Relaxed crystal structures

NaInTe2 (I4/mcm), relaxed in r2SCAN+rVV10:
{"group": "I4/mcm", "cell": {"a": 8.283, "c": 7.204}, "sites": [["Na", "4a", 0, 0, 0.25], ["In", "4b", 0, 0.5, 0.25], ["Te", "8h", 0.1856, 0.6856, 0]]}

BiIn3Te2 (I4/mmm), relaxed in r2SCAN+rVV10:
{"group": "I4/mmm", "cell": {"a": 4.401, "c": 18.496}, "sites": [["Bi", "2a", 0, 0, 0], ["In", "2b", 0, 0, 0.5], ["In", "4e", 0, 0, 0.1661], ["Te", "4e", 0, 0, 0.3295]]}
